Relaxed structures from a DFT study of Au at the coincidence interface of Cu(111) with β-Si3N4(0001)

They can include metastable forms and reference structures, such as a clean host or a free molecule. Learned potentials proposed many of the starting structures, and made any amorphous part.

A slab (AuCu59N32Si24), relaxed in r2SCAN with the first 23 atoms held:
116
Lattice="7.5849 0 0 -3.7924 6.5687 0 0 0 37.65" pbc="T T F"
N 2.398 0.211 15.464
N 6.218 1.977 15.464
Si 0.215 2.674 15.516
N 0.006 4.386 15.549
N 2.779 4.402 15.464
Si -1.581 5.061 15.516
Si 1.384 5.423 15.516
Si 2.376 1.151 16.909
Si 5.415 1.488 16.909
N 1.024 2.183 16.947
N 3.798 2.197 16.91
Si 3.604 3.951 16.909
N -2.411 4.607 16.947
N 1.406 6.37 16.947
Cu 0.073 2.856 18.585
Cu -1.353 5.094 18.585
Cu 1.298 5.21 18.585
Cu 3.698 0.677 18.944
Cu 5.165 2.87 18.944
Cu 2.532 3.043 18.944
Cu 1.276 0.68 18.962
Cu 6.373 0.77 18.962
Cu 3.747 5.14 18.962
N 0.006 4.386 6.494
N 2.367 0.26 6.71
N 6.191 1.925 6.71
N 2.837 4.405 6.71
Si -0.025 2.71 6.964
Si 1.473 5.197 6.964
Si -1.43 5.251 6.964
Si 2.404 1.184 8.114
Si 5.373 1.495 8.114
Si 3.619 3.911 8.114
N 3.799 2.197 8.156
N 1.031 2.269 8.216
N -2.34 4.557 8.216
N 1.327 6.332 8.216
N 2.35 0.248 9.639
N 6.21 1.916 9.639
N 0.006 4.386 9.643
N 2.835 4.426 9.639
Si 0.184 2.659 9.693
Si -1.579 5.095 9.693
Si 1.413 5.404 9.693
Si 2.412 1.17 11.099
Si 5.38 1.509 11.099
N 1.013 2.193 11.13
N 3.798 2.197 11.11
Si 3.603 3.911 11.099
N -2.397 4.611 11.13
N 1.402 6.355 11.13
N 2.387 0.226 12.562
N 6.211 1.96 12.562
Si 0.203 2.672 12.587
N 0.006 4.386 12.588
N 2.797 4.404 12.562
Si -1.577 5.072 12.587
Si 1.392 5.414 12.587
Si 2.409 1.169 14.016
Si 5.383 1.508 14.016
N 1.01 2.185 14.037
N 3.798 2.197 14.043
Si 3.603 3.913 14.016
N -2.403 4.617 14.037
N 1.41 6.357 14.037
Cu 0.004 4.387 20.655
Cu -1.215 2.216 20.939
Cu 1.266 2.211 20.927
Cu -2.512 4.383 20.927
Cu 2.494 4.416 20.94
Cu -1.267 6.529 20.94
Cu 1.258 6.568 20.926
Cu 0.004 0.009 20.981
Cu 3.797 2.198 20.958
Cu 0.002 1.479 23.005
Cu 2.523 1.462 22.988
Cu 5.067 1.472 22.986
Cu -1.25 3.67 22.96
Cu 1.246 3.669 22.96
Cu 3.782 3.669 22.988
Cu -2.527 5.844 23.005
Cu -0.001 5.832 22.959
Cu 2.52 5.85 23.003
Cu 3.793 0.739 25.036
Cu 2.518 2.93 25.045
Cu 5.054 2.937 25.036
Cu -1.266 5.118 25.048
Cu 1.255 0.745 25.058
Cu 6.317 0.74 25.055
Cu 0 2.936 25.054
Cu 1.255 5.121 25.053
Cu 3.789 5.125 25.057
Cu 2.516 0.019 27.094
Cu 5.05 0.015 27.108
Cu 7.571 0.017 27.124
Cu 1.257 2.203 27.121
Cu 3.788 2.2 27.108
Cu 6.312 2.203 27.098
Cu -0.016 4.397 27.117
Cu 2.524 4.395 27.108
Cu 5.043 4.395 27.103
Cu 2.535 1.44 29.17
Cu -0.03 1.46 29.191
Cu 5.074 1.46 29.157
Cu -1.317 3.68 29.173
Cu 3.819 3.665 29.17
Cu -2.524 5.846 29.165
Cu -0.047 5.881 29.173
Cu 2.522 5.876 29.192
Au 1.21 3.691 29.442
Cu 1.31 0.707 31.152
Cu 3.87 0.721 31.166
Cu 6.373 0.706 31.182
Cu 5.108 2.869 31.167
Cu 3.846 5.093 31.153
Cu 2.715 2.819 31.277

A slab (AuCu59N32Si24), relaxed in r2SCAN with the first 23 atoms held:
116
Lattice="7.5849 0 0 -3.7924 6.5687 0 0 0 37.65" pbc="T T F"
N 2.398 0.211 15.464
N 6.218 1.977 15.464
Si 0.215 2.674 15.516
N 0.006 4.386 15.549
N 2.779 4.402 15.464
Si -1.581 5.061 15.516
Si 1.384 5.423 15.516
Si 2.376 1.151 16.909
Si 5.415 1.488 16.909
N 1.024 2.183 16.947
N 3.798 2.197 16.91
Si 3.604 3.951 16.909
N -2.411 4.607 16.947
N 1.406 6.37 16.947
Cu 0.073 2.856 18.585
Cu -1.353 5.094 18.585
Cu 1.298 5.21 18.585
Cu 3.698 0.677 18.944
Cu 5.165 2.87 18.944
Cu 2.532 3.043 18.944
Cu 1.276 0.68 18.962
Cu 6.373 0.77 18.962
Cu 3.747 5.14 18.962
N 0.006 4.386 6.494
N 2.367 0.26 6.71
N 6.191 1.925 6.71
N 2.837 4.405 6.71
Si -0.025 2.71 6.965
Si 1.473 5.197 6.965
Si -1.43 5.251 6.965
Si 2.403 1.184 8.114
Si 5.373 1.495 8.114
Si 3.619 3.911 8.114
N 3.798 2.197 8.156
N 1.031 2.269 8.216
N -2.34 4.557 8.216
N 1.327 6.332 8.216
N 2.35 0.248 9.639
N 6.21 1.916 9.639
N 0.006 4.386 9.643
N 2.835 4.425 9.639
Si 0.184 2.659 9.693
Si -1.579 5.096 9.693
Si 1.413 5.404 9.693
Si 2.412 1.17 11.099
Si 5.38 1.509 11.099
N 1.013 2.193 11.13
N 3.798 2.197 11.11
Si 3.603 3.911 11.099
N -2.397 4.611 11.13
N 1.402 6.355 11.13
N 2.387 0.226 12.562
N 6.211 1.96 12.562
Si 0.203 2.672 12.587
N 0.006 4.386 12.588
N 2.797 4.404 12.562
Si -1.577 5.072 12.587
Si 1.392 5.414 12.587
Si 2.409 1.169 14.016
Si 5.383 1.508 14.016
N 1.01 2.185 14.037
N 3.798 2.197 14.043
Si 3.603 3.913 14.016
N -2.403 4.617 14.037
N 1.41 6.357 14.037
Cu 0.004 4.386 20.654
Cu -1.216 2.214 20.939
Cu 1.266 2.209 20.926
Cu -2.512 4.381 20.926
Cu 2.494 4.415 20.94
Cu -1.267 6.527 20.939
Cu 1.258 6.566 20.928
Cu 0.004 0.007 20.981
Cu 3.797 2.196 20.958
Cu 0 1.476 23.005
Cu 2.522 1.457 22.987
Cu 5.066 1.469 22.988
Cu -1.251 3.667 22.959
Cu 1.245 3.668 22.957
Cu 3.782 3.667 22.988
Cu -2.528 5.84 23.005
Cu -0.001 5.829 22.959
Cu 2.52 5.848 23.008
Cu 3.79 0.735 25.037
Cu -0.004 2.936 25.048
Cu 2.515 2.927 25.036
Cu 5.054 2.936 25.035
Cu -1.266 5.114 25.049
Cu 1.25 0.738 25.056
Cu 6.316 0.736 25.065
Cu 1.253 5.118 25.054
Cu 3.79 5.121 25.064
Cu 2.512 0.01 27.096
Cu 5.032 0.016 27.11
Cu 7.573 0.009 27.134
Cu -1.27 2.206 27.102
Cu 1.25 2.196 27.105
Cu 3.787 2.202 27.095
Cu -2.53 4.391 27.114
Cu -0.012 4.387 27.125
Cu 2.517 4.374 27.1
Cu 2.52 1.474 29.138
Cu 0.002 1.515 29.194
Cu 5.062 1.518 29.159
Cu 1.199 3.6 29.204
Cu -1.26 3.672 29.197
Cu 3.826 3.655 29.161
Cu -2.498 5.849 29.192
Cu -0.095 5.837 29.198
Au 2.432 5.803 29.377
Cu 3.854 0.817 31.142
Cu 2.624 2.951 31.144
Cu 1.339 0.791 31.15
Cu 5.073 2.945 31.189
Cu 6.43 0.916 31.272
Cu 3.999 5.136 31.268

A slab (AuCu60N32Si24), relaxed in r2SCAN with the first 23 atoms held:
117
Lattice="7.5849 0 0 -3.7924 6.5687 0 0 0 37.65" pbc="T T F"
N 2.398 0.211 15.464
N 6.218 1.977 15.464
Si 0.215 2.674 15.516
N 0.006 4.386 15.549
N 2.779 4.402 15.464
Si -1.581 5.061 15.516
Si 1.384 5.423 15.516
Si 2.376 1.151 16.909
Si 5.415 1.488 16.909
N 1.024 2.183 16.947
N 3.798 2.197 16.91
Si 3.604 3.951 16.909
N -2.411 4.607 16.947
N 1.406 6.37 16.947
Cu 0.073 2.856 18.585
Cu -1.353 5.094 18.585
Cu 1.298 5.21 18.585
Cu 3.698 0.677 18.944
Cu 5.165 2.87 18.944
Cu 2.532 3.043 18.944
Cu 1.276 0.68 18.962
Cu 6.373 0.77 18.962
Cu 3.747 5.14 18.962
Au 4.342 4.419 5.245
N -0.039 4.358 6.491
N 2.451 0.232 6.73
N 6.19 1.877 6.71
Si -1.639 5.193 6.72
N 2.745 4.388 6.762
Si -0.042 2.7 6.965
Si 1.348 5.204 6.994
Si 2.413 1.159 8.108
Si 5.367 1.491 8.124
N 1.025 2.249 8.211
N 3.795 2.201 8.165
Si 3.617 3.906 8.177
N -2.383 4.597 8.205
N 1.32 6.331 8.245
N 2.361 0.25 9.643
N 6.206 1.913 9.643
N -0.006 4.375 9.641
Si 0.184 2.652 9.689
N 2.806 4.416 9.662
Si -1.59 5.101 9.65
Si 1.386 5.399 9.713
Si 2.411 1.169 11.096
Si 5.377 1.51 11.102
N 1.01 2.189 11.132
N 3.797 2.2 11.12
Si 3.605 3.914 11.11
N -2.4 4.62 11.118
N 1.394 6.356 11.143
N 2.388 0.226 12.564
N 6.21 1.96 12.566
Si 0.202 2.671 12.585
N 0.004 4.385 12.593
N 2.796 4.406 12.571
Si -1.58 5.073 12.575
Si 1.388 5.413 12.594
Si 2.408 1.169 14.013
Si 5.381 1.508 14.015
N 1.009 2.185 14.04
Si 3.606 3.914 14.017
N -2.401 4.618 14.037
N 1.408 6.358 14.044
N 3.798 2.197 14.05
Cu 0.005 4.387 20.654
Cu -1.215 2.215 20.94
Cu 1.266 2.21 20.926
Cu -2.512 4.383 20.927
Cu 2.494 4.416 20.939
Cu -1.267 6.528 20.939
Cu 1.258 6.567 20.928
Cu 0.004 0.008 20.982
Cu 3.797 2.197 20.958
Cu 0.001 1.478 23.006
Cu 2.521 1.46 22.987
Cu 5.066 1.471 22.989
Cu -1.251 3.67 22.96
Cu 1.244 3.67 22.955
Cu 3.783 3.669 22.988
Cu -2.528 5.843 23.007
Cu -0.002 5.832 22.959
Cu 2.519 5.85 23.005
Cu 3.791 0.737 25.037
Cu -0.003 2.937 25.049
Cu 2.515 2.931 25.035
Cu 5.053 2.938 25.037
Cu 1.252 5.121 25.049
Cu 1.253 0.742 25.061
Cu 6.318 0.738 25.062
Cu -1.266 5.117 25.051
Cu 3.789 5.126 25.061
Cu 2.518 0.012 27.103
Cu 5.046 0.011 27.11
Cu 7.574 0.014 27.141
Cu -1.273 2.206 27.1
Cu 1.252 2.207 27.111
Cu 3.781 2.203 27.096
Cu -2.536 4.395 27.112
Cu -0.011 4.393 27.124
Cu 2.516 4.395 27.1
Cu 2.496 1.465 29.137
Cu 5.059 1.467 29.137
Cu 3.776 3.685 29.137
Cu -0.017 1.513 29.185
Cu -1.264 3.674 29.186
Cu 1.234 3.676 29.188
Cu -2.513 5.84 29.184
Cu -0.016 5.837 29.186
Cu 2.482 5.835 29.187
Cu 1.247 0.746 31.134
Cu 6.307 0.743 31.136
Cu 3.778 0.787 31.123
Cu 2.552 2.913 31.123
Cu 5.004 2.913 31.123
Cu 3.781 5.127 31.135

A slab (AuCu60N32Si24), relaxed in r2SCAN with the first 23 atoms held:
117
Lattice="7.5849 0 0 -3.7924 6.5687 0 0 0 37.65" pbc="T T F"
N 2.398 0.211 15.464
N 6.218 1.977 15.464
Si 0.215 2.674 15.516
N 0.006 4.386 15.549
N 2.779 4.402 15.464
Si -1.581 5.061 15.516
Si 1.384 5.423 15.516
Si 2.376 1.151 16.909
Si 5.415 1.488 16.909
N 1.024 2.183 16.947
N 3.798 2.197 16.91
Si 3.604 3.951 16.909
N -2.411 4.607 16.947
N 1.406 6.37 16.947
Cu 0.073 2.856 18.585
Cu -1.353 5.094 18.585
Cu 1.298 5.21 18.585
Cu 3.698 0.677 18.944
Cu 5.165 2.87 18.944
Cu 2.532 3.043 18.944
Cu 1.276 0.68 18.962
Cu 6.373 0.77 18.962
Cu 3.747 5.14 18.962
Au -3.723 6.566 6.217
N -0.076 4.305 6.457
N 6.233 1.744 6.708
N 2.513 0.241 6.758
Si 0.068 2.578 6.824
N 2.786 4.505 6.753
Si -1.649 5.196 6.758
Si 1.313 5.178 6.993
Si 5.354 1.465 8.146
N 3.81 2.227 8.141
Si 2.438 1.188 8.157
N 1.053 2.268 8.205
Si 3.607 3.934 8.154
N -2.36 4.553 8.207
N 1.241 6.322 8.247
N 2.357 0.244 9.647
N 6.214 1.896 9.627
N -0.004 4.369 9.64
Si 0.187 2.652 9.674
N 2.815 4.432 9.652
Si -1.581 5.087 9.663
Si 1.382 5.395 9.719
Si 2.407 1.168 11.109
Si 5.378 1.508 11.105
N 1.007 2.188 11.12
N 3.796 2.198 11.095
Si 3.604 3.915 11.109
N -2.397 4.614 11.116
N 1.392 6.356 11.14
N 2.386 0.225 12.564
N 6.209 1.961 12.559
Si 0.203 2.671 12.584
N 0.005 4.385 12.581
N 2.797 4.405 12.565
Si -1.579 5.071 12.581
Si 1.389 5.413 12.598
Si 2.408 1.168 14.022
Si 5.383 1.51 14.021
N 1.009 2.185 14.031
N 3.798 2.196 14.034
Si 3.604 3.913 14.022
N -2.402 4.616 14.031
N 1.41 6.358 14.037
Cu 0.005 4.387 20.653
Cu -1.215 2.215 20.941
Cu 1.266 2.21 20.926
Cu -2.512 4.383 20.926
Cu 2.494 4.416 20.94
Cu -1.266 6.528 20.94
Cu 1.258 6.567 20.927
Cu 0.004 0.008 20.981
Cu 3.797 2.197 20.958
Cu 0.002 1.477 23.006
Cu 2.522 1.46 22.987
Cu 5.067 1.471 22.989
Cu -1.251 3.67 22.96
Cu 1.244 3.67 22.956
Cu 3.783 3.669 22.988
Cu -2.528 5.843 23.007
Cu -0.002 5.832 22.959
Cu 2.52 5.85 23.005
Cu 3.791 0.737 25.037
Cu -0.003 2.937 25.05
Cu 2.516 2.931 25.035
Cu 5.053 2.938 25.036
Cu 1.253 5.121 25.049
Cu 1.254 0.742 25.061
Cu 6.319 0.737 25.062
Cu -1.266 5.117 25.051
Cu 3.79 5.125 25.061
Cu 2.519 0.012 27.103
Cu 5.047 0.011 27.11
Cu 7.574 0.014 27.141
Cu -1.272 2.205 27.1
Cu 1.252 2.207 27.111
Cu 3.782 2.203 27.096
Cu -2.535 4.395 27.112
Cu -0.01 4.392 27.124
Cu 2.517 4.394 27.1
Cu 2.497 1.465 29.137
Cu 5.06 1.467 29.137
Cu 3.776 3.685 29.137
Cu -0.016 1.512 29.184
Cu -1.263 3.674 29.186
Cu 1.234 3.676 29.188
Cu -2.512 5.839 29.184
Cu -0.016 5.836 29.186
Cu 2.482 5.835 29.186
Cu 1.247 0.745 31.133
Cu 6.308 0.743 31.135
Cu 3.779 0.787 31.123
Cu 2.553 2.913 31.123
Cu 5.005 2.912 31.122
Cu 3.781 5.127 31.135

A slab (AuCu59N32Si24), relaxed in r2SCAN with the first 23 atoms held:
116
Lattice="7.5849 0 0 -3.7924 6.5687 0 0 0 37.65" pbc="T T F"
N 2.398 0.211 15.464
N 6.218 1.977 15.464
Si 0.215 2.674 15.516
N 0.006 4.386 15.549
N 2.779 4.402 15.464
Si -1.581 5.061 15.516
Si 1.384 5.423 15.516
Si 2.376 1.151 16.909
Si 5.415 1.488 16.909
N 1.024 2.183 16.947
N 3.798 2.197 16.91
Si 3.604 3.951 16.909
N -2.411 4.607 16.947
N 1.406 6.37 16.947
Cu 0.073 2.856 18.585
Cu -1.353 5.094 18.585
Cu 1.298 5.21 18.585
Cu 3.698 0.677 18.944
Cu 5.165 2.87 18.944
Cu 2.532 3.043 18.944
Cu 1.276 0.68 18.962
Cu 6.373 0.77 18.962
Cu 3.747 5.14 18.962
N 0.006 4.386 6.497
N 2.367 0.26 6.712
N 6.191 1.925 6.712
N 2.837 4.405 6.712
Si -0.025 2.71 6.967
Si 1.473 5.198 6.967
Si -1.43 5.251 6.967
Si 2.404 1.184 8.116
Si 5.373 1.495 8.116
Si 3.619 3.911 8.116
N 3.798 2.197 8.157
N 1.031 2.269 8.218
N -2.34 4.557 8.218
N 1.327 6.332 8.218
N 2.35 0.248 9.64
N 6.21 1.916 9.641
N 0.006 4.386 9.645
N 2.835 4.425 9.64
Si 0.184 2.659 9.695
Si -1.579 5.095 9.695
Si 1.413 5.404 9.695
Si 2.412 1.17 11.101
Si 5.38 1.509 11.101
N 1.013 2.193 11.132
N 3.798 2.197 11.111
Si 3.603 3.911 11.101
N -2.397 4.611 11.132
N 1.402 6.355 11.132
N 2.387 0.226 12.563
N 6.211 1.96 12.563
Si 0.203 2.672 12.588
N 0.006 4.386 12.589
N 2.797 4.404 12.563
Si -1.577 5.072 12.588
Si 1.392 5.414 12.588
Si 2.409 1.169 14.017
Si 5.383 1.508 14.017
N 1.01 2.185 14.038
N 3.798 2.196 14.043
Si 3.603 3.913 14.017
N -2.403 4.617 14.038
N 1.41 6.357 14.038
Cu 0.005 4.388 20.654
Cu 5.051 0 20.928
Cu -1.215 2.216 20.94
Cu 1.267 2.211 20.925
Cu -2.512 4.384 20.927
Cu 2.495 4.417 20.939
Cu -1.266 6.53 20.941
Cu 0.005 0.009 20.981
Cu 3.797 2.199 20.959
Cu 0.003 1.479 23.004
Cu 2.523 1.463 22.988
Cu 5.068 1.473 22.989
Cu -1.25 3.672 22.96
Cu 1.246 3.671 22.955
Cu 3.784 3.671 22.988
Cu -2.526 5.845 23.008
Cu -0.001 5.833 22.96
Cu 2.521 5.851 23.003
Cu 3.793 0.74 25.038
Cu 0 2.939 25.047
Cu 2.518 2.933 25.037
Cu 5.054 2.941 25.038
Cu 1.256 5.122 25.047
Cu 1.256 0.746 25.062
Cu 6.321 0.739 25.058
Cu -1.263 5.119 25.052
Cu 3.791 5.127 25.062
Cu -0.007 0.017 27.138
Cu 2.52 0.016 27.105
Cu 5.051 0.014 27.106
Cu -1.268 2.207 27.096
Cu 1.256 2.21 27.115
Cu 3.784 2.207 27.1
Cu -2.534 4.399 27.114
Cu -0.009 4.396 27.122
Cu 2.52 4.397 27.104
Cu 2.502 1.463 29.141
Cu 5.065 1.469 29.133
Cu 3.787 3.69 29.142
Cu -0.013 1.509 29.18
Cu -1.262 3.676 29.183
Cu 1.223 3.689 29.17
Cu -2.507 5.843 29.191
Cu -0.012 5.843 29.183
Cu 2.492 5.843 29.182
Cu 6.312 0.746 31.134
Cu 3.803 0.76 31.122
Cu 5.047 2.913 31.123
Cu 1.229 0.718 31.157
Cu 3.805 5.165 31.159
Au 2.457 2.976 31.34
